Relaxed surfaces of HgIn2S2 (P-3m1)

Miller indices refer to the conventional cell with roughly a = 3.9 Å, c = 11.1 Å. A slab's termination, or an adsorbate's site, needn't be the most stable one. Unless it was free, the lattice is the bulk crystal's, which may come from another functional.

A (0001) slab (HgIn2S2), relaxed in r2SCAN:
5
Lattice="3.8704 0 0 -1.9352 3.3518 0 0 0 22.2242" pbc="T T F"
S 1.935 1.117 7.171
In 0 0 8.351
Hg 0 0 11.112
In 0 0 13.873
S 0 2.235 15.053
